Relaxed structures: In0.625Ga0.375As/Al0.125Ga0.875As0.5625Sb0.4375 on InP(001)

Each layer is strained to the substrate's lattice, and an alloy is one quasirandom cell.

A superlattice of the two layers (Al4As39Ga27In17Sb9), relaxed in r2SCAN:
96
Lattice="8.3226 0 0 0 8.3226 0 0 0 35.3734" pbc="T T T"
In 0.005 8.318 0.649
In 0.034 4.167 0.691
Ga 4.126 4.229 0.71
In 4.156 8.236 0.727
As 6.139 4.181 2.112
As 2.183 4.182 2.196
As 6.264 8.311 2.246
As 2.059 8.312 2.275
In 6.197 2.127 3.734
In 2.122 2.112 3.801
In 2.101 6.218 3.833
In 6.22 6.201 3.767
As 8.291 2.192 5.294
As 8.292 6.139 5.336
As 4.192 2.079 5.41
As 4.192 6.248 5.415
Ga 4.205 0.002 6.776
In 8.272 0.014 6.768
Ga 4.192 4.162 6.759
Ga 8.275 4.155 6.758
As 2.074 4.159 8.029
As 2.184 0.004 8.137
As 6.23 4.16 8.201
As 6.129 0.004 8.311
In 2.115 2.12 9.643
Ga 6.198 2.117 9.638
In 2.114 6.205 9.638
Ga 6.198 6.209 9.636
As 8.216 2.078 11.029
As 8.217 6.248 11.027
As 4.261 2.189 11.152
As 4.26 6.138 11.155
In 4.201 0.005 12.617
In 8.277 0.001 12.611
Ga 4.223 4.16 12.617
In 8.272 4.164 12.594
As 2.179 4.16 13.99
As 2.078 0.008 14.136
As 6.151 4.158 14.134
As 6.24 0.008 14.229
In 2.12 6.19 15.639
In 2.101 2.141 15.655
In 6.211 6.219 15.739
In 6.227 2.109 15.759
As 0.036 6.205 17.228
As 0.038 2.123 17.276
As 4.128 2.108 17.314
As 4.131 6.221 17.318
Al 0.103 8.305 18.526
Ga 4.071 0.007 18.625
Ga 0.013 4.187 18.661
Ga 4.156 4.16 18.709
As 2.065 4.174 20.045
As 2.051 8.308 20.02
Sb 6.271 8.311 20.047
As 6.266 4.182 20.071
Ga 2.012 2.079 21.365
Ga 2.072 6.24 21.424
Ga 6.343 2.171 21.489
Al 6.247 6.151 21.562
As 0.063 2.094 22.862
Sb 4.129 2.091 22.906
As 0.049 6.228 22.858
As 4.11 6.225 22.858
Ga 0.106 4.166 24.238
Ga 0.09 8.317 24.225
Ga 4.046 4.277 24.349
Ga 4.063 8.201 24.332
As 2.04 4.197 25.743
As 2.043 8.288 25.74
Sb 6.272 4.199 25.757
Sb 6.272 8.281 25.757
Ga 2.071 2.096 27.063
Ga 1.987 6.226 27.172
Ga 6.242 2.077 27.261
Ga 6.37 6.242 27.374
Sb 0.058 2.084 28.733
Sb 4.098 2.095 28.727
As 0.077 6.229 28.741
Sb 4.121 6.23 28.729
Ga 0.038 4.259 30.225
Al 0.126 8.202 30.194
Ga 4.142 4.166 30.329
Ga 4.033 8.321 30.268
As 6.281 4.203 31.63
As 2.054 4.186 31.671
As 2.059 8.28 31.714
Sb 6.248 8.29 31.662
Ga 1.991 2.094 33.007
Ga 6.345 2.191 33.046
Ga 2.094 6.207 33.117
Al 6.225 6.126 33.178
As 0.019 2.103 34.456
Sb 4.153 2.165 34.495
As 4.145 6.13 34.539
As 0.013 6.22 34.457
